Relaxed structures from a DFT study of a vacancy of Mg next to a vacancy of Mg in MgO (Fm-3m)

They can include metastable forms and reference structures, such as a clean host or a free molecule. Learned potentials proposed many of the starting structures, and made any amorphous part.

A periodic cell (Mg78O80, charge -2, net moment 2 μB), relaxed in HSE06:
158
Lattice="4.2019 8.4039 -8.4039 8.4039 8.4039 4.2019 8.4039 -8.4039 4.2019" pbc="T T T"
Mg 6.236 8.405 -6.366
Mg 4.155 6.349 -6.314
O 6.307 6.306 -6.3
Mg 8.408 6.316 -6.3
O 8.424 8.401 -6.291
O 8.408 12.608 -6.3
O 8.448 2.057 -4.207
Mg 10.606 2.181 -4.204
O 2.102 4.192 -4.188
Mg 4.186 4.203 -4.205
O 6.315 4.188 -4.207
Mg 8.409 4.206 -4.208
O 10.492 4.235 -4.206
O 4.216 6.286 -4.168
Mg 6.293 6.312 -4.209
O 8.4 6.301 -4.203
Mg 10.503 6.309 -4.204
O 6.303 8.403 -4.19
Mg 8.383 8.406 -4.213
O 10.505 8.393 -4.199
O 8.384 10.487 -4.203
Mg 10.479 10.471 -4.203
O 10.498 12.451 -4.201
Mg 12.504 12.526 -4.2
Mg 12.604 2.037 -2.165
Mg 10.506 12.669 -2.163
O 8.403 -0.007 -2.106
Mg 10.554 -0.048 -2.116
O 2.097 2.095 -2.098
Mg 4.192 2.092 -2.09
O 6.316 2.096 -2.113
Mg 8.428 2.078 -2.112
O 10.511 2.106 -2.103
O 14.703 2.099 -2.104
O 4.206 4.193 -2.102
Mg 6.305 4.192 -2.104
O 8.41 4.19 -2.116
Mg 10.514 4.205 -2.094
O 12.599 4.222 -2.089
Mg 14.707 4.2 -2.1
O 6.308 6.297 -2.109
Mg 8.405 6.3 -2.106
O 10.505 6.305 -2.105
Mg 12.603 6.303 -2.097
O 14.687 6.306 -2.113
O 8.402 8.401 -2.11
Mg 10.5 8.404 -2.095
O 12.604 8.401 -2.1
Mg 14.703 8.391 -2.104
Mg 8.41 10.518 -2.112
O 10.504 10.484 -2.09
Mg 12.589 10.5 -2.091
O 14.709 10.507 -2.1
O 12.602 12.598 -2.098
Mg 14.687 12.623 -2.108
O 12.591 -0.015 -1.989
Mg 16.874 6.302 -2.038
Mg 6.322 -2.104 -0.014
O 8.398 -2.1 0.007
Mg 10.507 -2.104 0.017
O 2.254 0.008 0.003
Mg 4.236 0.024 0.003
O 6.316 0.001 -0.004
Mg 8.415 -0.01 -0.011
O 10.492 0.014 0.035
Mg 12.602 0.001 0.017
Mg 2.045 2.045 0.003
O 4.225 2.118 0
Mg 6.311 2.115 0.005
O 8.411 2.099 -0.005
Mg 10.513 2.097 -0.003
O 12.598 2.108 0.016
Mg 14.701 2.102 -0.011
Mg 4.207 4.2 0.011
O 6.311 4.195 -0.016
Mg 8.396 4.206 0.003
O 10.498 4.203 0.005
Mg 12.598 4.187 -0.005
O 14.683 4.185 0
Mg 16.864 4.257 -0.003
Mg 6.306 6.302 -0.016
O 8.417 6.289 -0.035
Mg 10.494 6.313 0.011
O 12.592 6.301 0.004
Mg 14.672 6.278 -0.003
O 16.654 6.295 -0.003
Mg 16.73 8.302 -0.004
Mg 8.402 8.406 -0.017
O 10.511 8.402 -0.007
Mg 12.587 8.407 0.014
O 14.676 8.416 -0.007
O 18.75 8.565 -0.002
Mg 10.49 10.505 0.002
O 12.604 10.507 0.002
Mg 14.697 10.497 -0.002
O 6.318 6.318 1.989
Mg 16.877 6.303 2.034
O 8.387 8.39 1.989
Mg 6.32 -4.198 2.091
O 8.405 -4.181 2.09
Mg 10.499 -4.216 2.112
O 6.305 -2.099 2.1
Mg 8.408 -2.101 2.095
O 10.506 -2.099 2.11
Mg 12.607 -2.109 2.106
Mg 6.305 0 2.097
O 8.404 -0.002 2.105
Mg 10.504 0.003 2.107
O 12.601 0.006 2.109
Mg 14.705 0.008 2.096
Mg 4.202 2.102 2.1
O 6.309 2.081 2.089
Mg 8.394 2.098 2.094
O 10.499 2.112 2.116
Mg 12.604 2.111 2.104
O 14.702 2.11 2.102
O 8.397 4.197 2.102
Mg 10.481 4.224 2.112
O 12.592 4.207 2.113
Mg 14.716 4.21 2.09
O 16.811 4.207 2.098
O 10.505 6.309 2.106
Mg 12.605 6.313 2.101
O 14.689 6.301 2.11
Mg 8.355 6.35 2.116
O 12.623 8.406 2.092
Mg 14.708 8.394 2.101
Mg 6.304 4.266 2.165
O 18.926 6.316 2.213
Mg 10.435 8.404 2.168
O 8.411 -6.149 4.201
Mg 8.429 -4.168 4.203
O 10.525 -4.185 4.203
O 8.404 -2.09 4.199
Mg 10.525 -2.103 4.213
O 12.605 -2.1 4.19
Mg 8.405 -0.007 4.204
O 10.508 0.001 4.203
Mg 12.616 -0.01 4.209
O 14.693 0.017 4.168
O 8.417 2.067 4.206
Mg 10.499 2.097 4.208
O 12.594 2.115 4.207
Mg 14.722 2.1 4.205
O 16.806 2.111 4.188
O 10.46 4.245 4.207
Mg 12.615 4.21 4.204
O 14.709 4.2 4.2
Mg 16.822 4.201 4.2
O 8.562 6.141 4.205
O 12.636 6.29 4.209
Mg 10.582 6.404 4.206
O 12.601 -0.003 6.3
Mg 14.753 -0.046 6.314
Mg 12.625 2.083 6.31
O 14.711 2.108 6.3
O 12.604 4.199 6.302
Mg 16.806 2.037 6.365

A periodic cell (Mg78O80, charge -3, net moment 1 μB), relaxed in HSE06:
158
Lattice="4.2019 8.4039 -8.4039 8.4039 8.4039 4.2019 8.4039 -8.4039 4.2019" pbc="T T T"
Mg 4.203 6.359 -6.367
O 6.297 6.302 -6.295
Mg 6.198 8.404 -6.228
Mg 10.582 2.031 -4.216
O 8.383 2.118 -4.203
Mg 4.188 4.199 -4.197
O 6.301 4.204 -4.202
Mg 8.412 4.193 -4.206
O 10.493 4.218 -4.206
O 4.203 6.292 -4.18
Mg 6.29 6.292 -4.196
O 8.394 6.309 -4.215
Mg 10.496 6.297 -4.211
O 6.307 8.404 -4.173
Mg 8.386 8.404 -4.2
O 10.488 8.404 -4.228
O 8.394 10.499 -4.215
Mg 10.496 10.512 -4.211
O 10.493 12.591 -4.206
Mg 10.567 0 -2.171
Mg 12.607 2.046 -2.165
O 8.397 0 -2.088
Mg 4.137 2.044 -2.095
O 6.322 2.118 -2.097
Mg 8.42 2.103 -2.114
O 10.509 2.102 -2.105
O 14.701 2.102 -2.093
O 2.11 2.231 -2.079
O 4.217 4.217 -2.095
Mg 6.302 4.198 -2.095
O 8.407 4.205 -2.104
Mg 10.515 4.206 -2.103
O 12.606 4.223 -2.086
Mg 14.692 4.202 -2.104
O 6.309 6.3 -2.1
Mg 8.415 6.305 -2.092
O 10.504 6.296 -2.129
Mg 12.59 6.312 -2.087
O 14.701 6.307 -2.096
Mg 16.814 6.306 -2.089
Mg 6.312 8.404 -2.086
O 8.395 8.404 -2.127
Mg 10.505 8.404 -2.122
O 12.618 8.404 -2.126
Mg 14.697 8.404 -2.091
Mg 8.415 10.504 -2.092
O 10.504 10.513 -2.129
Mg 12.59 10.496 -2.087
O 14.701 10.501 -2.096
Mg 16.814 10.502 -2.089
Mg 10.515 12.603 -2.103
O 12.606 12.585 -2.086
Mg 14.692 12.607 -2.104
O 12.597 0 -1.944
O 10.518 8.404 -0.152
Mg 4.277 0 -0.099
O 10.507 -4.186 -0.01
Mg 6.312 -2.113 -0.012
O 8.41 -2.098 -0.005
Mg 10.515 -2.097 -0.013
O 6.333 0 0.014
Mg 8.42 0 -0.014
O 10.489 0 0.02
Mg 12.585 0 0.035
Mg 2.054 2.092 -0.045
O 4.21 2.102 -0.001
Mg 6.312 2.114 -0.012
O 8.41 2.099 -0.005
Mg 10.515 2.098 -0.013
O 12.606 2.113 0.022
Mg 14.694 2.112 0.006
Mg 4.2 4.203 -0.005
O 6.306 4.205 0.004
Mg 8.419 4.225 0.021
O 10.507 4.187 -0.01
Mg 12.592 4.206 0.005
O 14.705 4.201 0
Mg 16.816 4.212 -0.004
Mg 6.332 6.325 0.028
O 8.412 6.292 -0.017
O 12.603 6.306 0.007
Mg 14.696 6.306 0.011
O 16.787 6.287 -0.001
Mg 18.985 6.373 -0.014
Mg 8.466 8.404 0.028
O 14.715 8.404 -0.013
Mg 16.79 8.404 -0.004
O 18.758 8.404 0.008
O 12.603 10.503 0.007
Mg 14.696 10.503 0.011
Mg 10.492 6.375 0.078
Mg 12.54 8.404 0.067
Mg 10.492 10.434 0.078
O 2.258 0.001 0.158
O 8.265 8.404 1.962
O 4.198 -4.196 2.098
Mg 6.324 -4.224 2.108
Mg 10.493 -4.187 2.104
O 8.396 -4.15 2.094
Mg 4.18 -2.099 2.079
O 6.291 -2.087 2.094
Mg 8.403 -2.098 2.093
O 10.507 -2.088 2.105
Mg 12.614 -2.107 2.111
O 4.154 0 2.058
Mg 6.302 0 2.087
O 8.402 0 2.103
Mg 10.504 0 2.104
O 12.599 0 2.106
Mg 4.18 2.1 2.078
O 6.291 2.088 2.094
Mg 8.403 2.099 2.093
O 10.507 2.088 2.105
Mg 12.614 2.108 2.111
O 14.713 2.105 2.102
O 4.198 4.197 2.098
Mg 6.324 4.225 2.108
O 8.396 4.151 2.094
Mg 10.493 4.188 2.104
O 12.621 4.188 2.107
Mg 14.706 4.207 2.106
O 16.811 4.2 2.098
O 10.514 6.174 2.123
O 6.285 6.29 2.107
O 14.726 6.287 2.105
Mg 16.824 6.302 2.088
O 18.913 6.303 2.096
Mg 12.541 6.36 2.107
O 12.763 8.404 2.099
Mg 14.741 8.404 2.086
Mg 8.491 6.483 2.189
O 8.423 -6.172 4.212
Mg 8.404 -4.186 4.191
O 10.521 -4.161 4.221
O 8.401 -2.085 4.198
Mg 10.509 -2.096 4.211
O 12.608 -2.098 4.205
Mg 8.404 0 4.201
O 10.505 0 4.198
Mg 12.617 0 4.211
O 14.672 0 4.164
O 8.401 2.086 4.198
Mg 10.509 2.097 4.211
O 12.608 2.099 4.205
Mg 14.736 2.08 4.23
O 16.816 2.113 4.185
Mg 8.404 4.187 4.191
O 10.521 4.162 4.221
Mg 12.604 4.202 4.197
O 14.71 4.199 4.206
Mg 16.823 4.18 4.223
O 8.424 6.173 4.212
Mg 10.458 6.313 4.157
O 12.614 6.302 4.201
O 12.581 0 6.287
O 14.689 2.114 6.308
Mg 14.734 0 6.361
Mg 16.895 1.922 6.391

A periodic cell (Mg78O80, charge -2, net moment 2 μB), relaxed in DD-r2SCAN (33.3% exact exchange):
158
Lattice="4.1658 8.3316 -8.3316 8.3316 8.3316 4.1658 8.3316 -8.3316 4.1658" pbc="T T T"
Mg 6.181 8.333 -6.31
Mg 4.118 6.295 -6.245
O 6.249 6.251 -6.248
Mg 8.335 6.26 -6.245
O 8.35 8.328 -6.237
O 8.334 12.499 -6.246
O 8.373 2.042 -4.17
Mg 10.511 2.163 -4.167
O 2.084 4.156 -4.152
Mg 4.151 4.166 -4.167
O 6.257 4.154 -4.171
Mg 8.335 4.164 -4.171
O 10.402 4.198 -4.169
O 8.327 6.246 -4.167
Mg 6.239 6.257 -4.172
Mg 10.412 6.254 -4.167
O 6.249 8.33 -4.154
Mg 8.311 8.334 -4.177
O 10.414 8.321 -4.163
Mg 12.499 8.326 -4.164
O 8.312 10.398 -4.167
Mg 10.39 10.382 -4.167
O 10.409 12.348 -4.164
Mg 12.4 12.417 -4.163
O 4.178 6.233 -4.131
O 8.333 -0.005 -2.089
Mg 10.463 -0.048 -2.083
Mg 12.496 2.018 -2.145
O 2.079 2.078 -2.08
Mg 4.156 2.074 -2.072
O 6.26 2.078 -2.093
Mg 8.353 2.062 -2.095
O 10.419 2.085 -2.086
O 14.576 2.081 -2.085
O 4.169 4.157 -2.083
Mg 6.249 4.156 -2.085
O 8.336 4.155 -2.097
Mg 10.423 4.168 -2.076
O 12.49 4.185 -2.071
Mg 14.58 4.164 -2.081
O 6.253 6.243 -2.09
Mg 8.332 6.245 -2.089
Mg 12.495 6.249 -2.079
O 10.414 6.251 -2.087
O 14.561 6.252 -2.094
O 8.33 8.329 -2.092
Mg 10.41 8.332 -2.078
O 12.495 8.329 -2.082
Mg 14.576 8.32 -2.085
O 16.661 8.33 -2.083
Mg 8.337 10.429 -2.093
O 10.414 10.395 -2.072
Mg 12.481 10.411 -2.072
O 14.581 10.417 -2.082
O 12.494 12.493 -2.082
Mg 14.561 12.514 -2.092
Mg 10.415 12.561 -2.143
O 12.482 -0.015 -1.969
Mg 16.729 6.248 -2.021
Mg 6.266 -2.086 -0.013
O 8.325 -2.081 0.008
Mg 10.414 -2.087 0.02
O 2.231 0.005 0.003
Mg 4.199 0.023 0.003
O 6.262 0.002 -0.003
Mg 8.341 -0.009 -0.009
O 10.401 0.014 0.037
Mg 12.495 0.002 0.019
Mg 2.026 2.027 0.004
O 4.187 2.099 0
Mg 6.255 2.097 0.005
O 8.338 2.082 -0.004
Mg 10.421 2.08 -0.002
O 12.489 2.09 0.016
Mg 14.575 2.085 -0.011
Mg 4.17 4.164 0.012
O 6.256 4.159 -0.015
Mg 8.323 4.169 0.003
O 10.407 4.167 0.005
Mg 12.49 4.152 -0.004
O 14.558 4.15 0.001
Mg 16.718 4.222 -0.003
Mg 6.25 6.247 -0.018
O 8.344 6.235 -0.036
O 12.483 6.247 0.004
Mg 14.546 6.226 -0.002
O 16.514 6.243 -0.002
Mg 10.404 6.258 0.01
Mg 16.584 8.235 -0.003
Mg 8.33 8.335 -0.019
O 10.42 8.33 -0.007
Mg 12.479 8.335 0.014
O 14.55 8.343 -0.005
O 18.608 8.472 -0.001
Mg 10.4 10.416 0.003
O 12.496 10.417 0.002
Mg 14.575 10.408 -0.002
Mg 16.732 6.249 2.018
O 6.263 6.263 1.97
O 8.314 8.318 1.969
Mg 6.263 -4.162 2.074
Mg 10.408 -4.18 2.094
O 8.331 -4.147 2.073
O 6.25 -2.081 2.083
Mg 8.334 -2.083 2.079
O 10.414 -2.081 2.093
Mg 12.498 -2.091 2.089
Mg 6.25 0 2.08
O 8.331 -0.002 2.088
Mg 10.413 0.004 2.09
O 12.492 0.005 2.091
Mg 14.579 0.008 2.078
Mg 4.165 2.085 2.082
O 6.255 2.064 2.072
Mg 8.322 2.081 2.077
O 10.408 2.094 2.098
Mg 12.495 2.092 2.086
O 14.576 2.092 2.084
Mg 6.249 4.23 2.146
O 8.326 4.164 2.087
Mg 10.392 4.187 2.096
O 12.484 4.171 2.094
Mg 14.589 4.174 2.073
O 16.665 4.171 2.081
O 14.564 6.247 2.092
Mg 8.282 6.296 2.084
O 10.411 6.254 2.09
Mg 12.496 6.258 2.084
Mg 10.344 8.332 2.149
O 12.513 8.333 2.075
Mg 14.581 8.322 2.083
O 18.762 6.262 2.197
O 14.567 0.016 4.132
O 8.336 -6.099 4.165
Mg 8.355 -4.133 4.168
O 10.432 -4.149 4.168
O 8.331 -2.072 4.164
Mg 10.433 -2.085 4.178
O 12.496 -2.081 4.155
O 10.417 0.002 4.168
Mg 12.506 -0.008 4.173
O 8.343 2.05 4.17
Mg 10.41 2.084 4.172
O 12.487 2.094 4.172
Mg 14.593 2.082 4.168
O 16.661 2.093 4.153
O 10.372 4.207 4.171
Mg 12.501 4.172 4.169
O 14.581 4.163 4.164
Mg 16.676 4.165 4.164
O 8.468 6.109 4.168
O 12.527 6.237 4.172
Mg 10.492 6.346 4.17
Mg 14.627 -0.046 6.246
O 14.583 2.087 6.249
O 12.495 4.164 6.249
Mg 16.661 2.019 6.31
Mg 12.515 2.066 6.258

A periodic cell (Mg78O80, charge -3, net moment 1 μB), relaxed in DD-r2SCAN (33.3% exact exchange):
158
Lattice="4.1658 8.3316 -8.3316 8.3316 8.3316 4.1658 8.3316 -8.3316 4.1658" pbc="T T T"
Mg 4.166 6.304 -6.312
O 6.244 6.25 -6.243
Mg 6.147 8.331 -6.172
Mg 10.49 2.014 -4.18
O 8.31 2.098 -4.166
O 12.516 2.212 -4.155
Mg 4.151 4.162 -4.161
O 6.246 4.167 -4.166
Mg 8.339 4.156 -4.169
O 10.402 4.181 -4.169
Mg 6.236 6.238 -4.16
Mg 10.405 6.242 -4.173
O 8.322 6.254 -4.178
Mg 8.315 8.331 -4.168
O 10.399 8.331 -4.189
O 8.322 10.409 -4.178
Mg 10.405 10.42 -4.173
O 10.402 12.482 -4.169
O 12.516 14.45 -4.155
O 4.166 6.238 -4.144
O 6.252 8.331 -4.136
Mg 10.475 0 -2.152
O 8.325 0 -2.07
Mg 4.101 2.026 -2.077
Mg 12.498 2.027 -2.146
O 6.266 2.098 -2.078
Mg 8.347 2.084 -2.096
O 10.418 2.084 -2.086
O 14.575 2.081 -2.077
O 2.092 2.211 -2.061
O 4.179 4.18 -2.077
Mg 6.247 4.161 -2.077
O 8.334 4.168 -2.085
Mg 10.424 4.168 -2.084
O 12.497 4.185 -2.069
Mg 14.566 4.165 -2.085
O 6.253 6.245 -2.081
O 10.413 6.241 -2.11
Mg 8.342 6.25 -2.073
Mg 12.481 6.257 -2.068
O 14.574 6.252 -2.078
Mg 16.669 6.252 -2.071
Mg 6.257 8.331 -2.067
O 8.322 8.331 -2.109
Mg 10.413 8.331 -2.104
O 12.508 8.331 -2.106
Mg 14.57 8.331 -2.073
Mg 8.342 10.412 -2.073
O 10.413 10.422 -2.11
Mg 12.481 10.406 -2.068
O 14.574 10.411 -2.078
Mg 16.669 10.411 -2.071
Mg 10.424 12.495 -2.084
O 12.497 12.477 -2.069
Mg 14.566 12.498 -2.085
O 12.49 0 -1.929
O 10.427 8.331 -0.15
Mg 4.242 0 -0.095
O 10.416 -4.151 -0.009
Mg 6.256 -2.095 -0.011
O 8.336 -2.081 -0.004
Mg 10.424 -2.079 -0.013
O 6.278 0 0.014
Mg 8.346 0 -0.013
O 10.399 0 0.02
Mg 12.477 0 0.035
Mg 2.035 2.085 -0.046
O 4.17 2.081 0
Mg 6.256 2.095 -0.011
O 8.336 2.08 -0.004
Mg 10.424 2.079 -0.013
O 12.498 2.093 0.022
Mg 14.568 2.093 0.006
Mg 4.164 4.166 -0.004
O 6.25 4.168 0.004
Mg 8.346 4.188 0.02
O 10.416 4.15 -0.009
Mg 12.483 4.169 0.005
O 14.578 4.164 0
Mg 16.671 4.175 -0.003
O 8.338 6.236 -0.017
O 12.495 6.25 0.007
O 16.642 6.233 0
Mg 6.276 6.27 0.028
Mg 14.568 6.251 0.011
Mg 18.822 6.318 -0.014
Mg 8.391 8.331 0.03
O 14.586 8.331 -0.012
Mg 16.645 8.331 -0.004
O 18.597 8.331 0.008
O 12.495 10.413 0.007
Mg 14.568 10.412 0.011
O 2.222 0 0.141
Mg 10.401 6.319 0.078
Mg 12.432 8.331 0.066
Mg 10.401 10.344 0.078
O 8.195 8.331 1.947
O 4.119 0 2.042
O 4.161 -4.16 2.081
Mg 6.268 -4.188 2.09
Mg 10.402 -4.151 2.084
O 8.323 -4.116 2.076
Mg 4.144 -2.079 2.062
O 6.237 -2.071 2.077
Mg 8.329 -2.08 2.075
O 10.416 -2.07 2.087
Mg 12.504 -2.089 2.093
Mg 6.243 0 2.071
O 8.328 0 2.085
Mg 10.412 0 2.086
O 12.49 0 2.088
Mg 4.144 2.079 2.062
O 6.237 2.071 2.077
Mg 8.329 2.08 2.075
O 10.416 2.069 2.087
Mg 12.504 2.088 2.093
O 14.585 2.087 2.084
O 8.323 4.115 2.076
O 4.161 4.16 2.081
Mg 6.268 4.187 2.09
Mg 10.402 4.15 2.084
O 12.511 4.151 2.089
Mg 14.579 4.17 2.088
O 16.665 4.164 2.081
O 10.424 6.12 2.104
O 6.23 6.235 2.088
O 14.598 6.233 2.087
Mg 16.679 6.247 2.07
O 18.749 6.248 2.079
Mg 12.432 6.305 2.088
O 12.65 8.331 2.083
Mg 14.614 8.331 2.068
Mg 8.415 6.424 2.168
O 14.545 0 4.129
O 16.67 2.095 4.149
Mg 10.366 6.246 4.12
Mg 8.33 -4.149 4.155
O 10.429 -4.126 4.184
O 8.328 -2.067 4.162
Mg 10.417 -2.078 4.175
O 12.498 -2.081 4.169
Mg 8.33 0 4.165
O 10.413 0 4.162
Mg 12.508 0 4.175
O 8.328 2.067 4.162
Mg 10.417 2.078 4.175
O 12.498 2.08 4.169
Mg 14.608 2.061 4.194
Mg 8.33 4.149 4.155
O 10.429 4.125 4.184
Mg 16.677 4.144 4.186
Mg 12.496 4.165 4.162
O 14.582 4.163 4.169
O 12.502 6.25 4.166
O 12.472 0 6.234
Mg 14.608 0 6.306
Mg 16.747 1.907 6.334
O 14.561 2.096 6.254

A periodic cell (Mg78O80, charge -2, net moment 2 μB), relaxed in r2SCAN:
158
Lattice="4.2038 8.4076 -8.4076 8.4076 8.4076 4.2038 8.4076 -8.4076 4.2038" pbc="T T T"
Mg 4.156 6.352 -6.355
Mg 6.244 8.409 -6.371
O 6.312 6.308 -6.302
O 8.427 8.405 -6.294
O 8.41 12.613 -6.302
O 8.437 2.074 -4.208
Mg 10.607 2.161 -4.205
O 2.102 4.196 -4.192
Mg 4.187 4.208 -4.21
O 6.316 4.191 -4.209
Mg 8.414 4.211 -4.209
O 10.496 4.235 -4.207
O 4.215 6.292 -4.175
Mg 6.292 6.316 -4.215
O 8.403 6.305 -4.206
Mg 10.507 6.312 -4.205
O 6.303 8.406 -4.195
Mg 8.387 8.409 -4.215
O 10.509 8.396 -4.201
Mg 12.613 8.402 -4.201
O 8.387 10.491 -4.205
Mg 10.486 10.476 -4.205
O 10.5 12.457 -4.202
Mg 12.512 12.552 -4.201
Mg 10.559 -0.049 -2.156
Mg 12.61 2.044 -2.168
Mg 10.509 12.669 -2.165
O 8.404 -0.005 -2.106
O 2.099 2.099 -2.099
Mg 4.194 2.095 -2.091
O 6.317 2.099 -2.111
Mg 8.43 2.082 -2.11
O 10.514 2.11 -2.102
O 14.71 2.101 -2.104
O 4.208 4.197 -2.103
Mg 6.307 4.196 -2.104
O 8.411 4.195 -2.114
Mg 10.518 4.206 -2.096
O 12.604 4.224 -2.089
Mg 14.713 4.202 -2.1
O 6.309 6.301 -2.11
Mg 8.407 6.303 -2.107
O 10.507 6.309 -2.105
Mg 12.607 6.306 -2.096
O 14.692 6.308 -2.113
O 8.404 8.405 -2.11
Mg 10.504 8.407 -2.095
O 12.608 8.405 -2.1
Mg 14.71 8.395 -2.101
O 16.807 8.405 -2.104
Mg 8.412 10.521 -2.112
O 10.507 10.488 -2.09
Mg 12.594 10.506 -2.094
O 14.714 10.511 -2.101
O 12.608 12.601 -2.098
Mg 14.694 12.628 -2.108
O 12.599 -0.012 -1.996
Mg 16.876 6.304 -2.036
Mg 6.323 -2.105 -0.014
O 8.404 -2.1 0.005
Mg 10.514 -2.102 0.016
O 2.255 0.01 0.002
Mg 4.237 0.022 0.002
O 6.319 0.001 -0.004
Mg 8.421 -0.01 -0.014
O 10.499 0.011 0.03
Mg 12.605 -0.002 0.015
Mg 2.046 2.047 0.003
O 4.227 2.12 0
Mg 6.313 2.116 0.006
O 8.414 2.101 -0.004
Mg 10.516 2.095 -0.007
O 12.603 2.106 0.013
Mg 14.707 2.103 -0.012
Mg 4.209 4.203 0.013
O 6.312 4.2 -0.012
Mg 8.399 4.211 0.008
O 10.502 4.205 0.006
Mg 12.603 4.19 -0.005
O 14.689 4.186 0.001
Mg 16.87 4.259 -0.002
Mg 6.311 6.308 -0.014
O 8.416 6.295 -0.029
Mg 10.495 6.316 0.015
O 12.596 6.305 0.005
Mg 14.678 6.284 -0.001
O 16.661 6.296 -0.001
Mg 16.758 8.309 -0.003
Mg 8.402 8.407 -0.015
O 10.512 8.406 -0.004
Mg 12.593 8.41 0.015
O 14.685 8.42 -0.005
O 18.759 8.568 -0.002
Mg 10.495 10.51 0.004
O 12.608 10.512 0.003
Mg 14.701 10.501 -0.001
O 6.317 6.318 1.997
Mg 16.878 6.305 2.034
O 8.393 8.397 1.996
Mg 6.322 -4.2 2.095
O 8.409 -4.182 2.091
Mg 10.504 -4.216 2.113
Mg 4.206 -2.089 2.102
O 6.308 -2.099 2.101
Mg 8.412 -2.101 2.096
O 10.511 -2.099 2.111
Mg 12.613 -2.109 2.108
Mg 6.308 0 2.098
O 8.408 -0.003 2.106
Mg 10.509 0.002 2.108
O 12.607 0.004 2.111
Mg 14.711 0.007 2.097
Mg 4.203 2.104 2.101
O 6.311 2.082 2.09
Mg 8.398 2.1 2.097
O 10.504 2.111 2.115
Mg 12.609 2.11 2.105
O 14.708 2.108 2.104
O 8.402 4.196 2.103
Mg 10.486 4.224 2.111
O 12.598 4.207 2.113
Mg 14.722 4.21 2.092
O 16.817 4.207 2.1
O 10.512 6.311 2.107
Mg 12.609 6.315 2.105
O 14.695 6.303 2.111
O 12.628 8.411 2.093
Mg 14.715 8.398 2.1
Mg 6.306 4.262 2.169
O 18.931 6.316 2.208
Mg 8.357 6.355 2.157
Mg 10.446 8.408 2.171
O 8.416 -6.151 4.203
Mg 8.43 -4.17 4.206
O 10.529 -4.185 4.206
O 8.407 -2.091 4.202
Mg 10.529 -2.104 4.216
O 12.613 -2.101 4.196
O 10.512 0 4.207
Mg 12.624 -0.01 4.216
O 14.701 0.014 4.177
O 8.419 2.071 4.208
Mg 10.502 2.095 4.21
O 12.6 2.114 4.21
Mg 14.728 2.097 4.211
O 16.813 2.11 4.193
O 10.479 4.232 4.209
Mg 12.623 4.213 4.206
O 14.715 4.201 4.202
Mg 16.829 4.203 4.201
O 8.564 6.146 4.207
O 12.638 6.294 4.21
Mg 10.565 6.404 4.207
Mg 12.629 2.085 6.312
O 14.716 2.112 6.303
O 12.609 4.202 6.305
Mg 14.76 -0.046 6.356
Mg 16.814 2.044 6.37
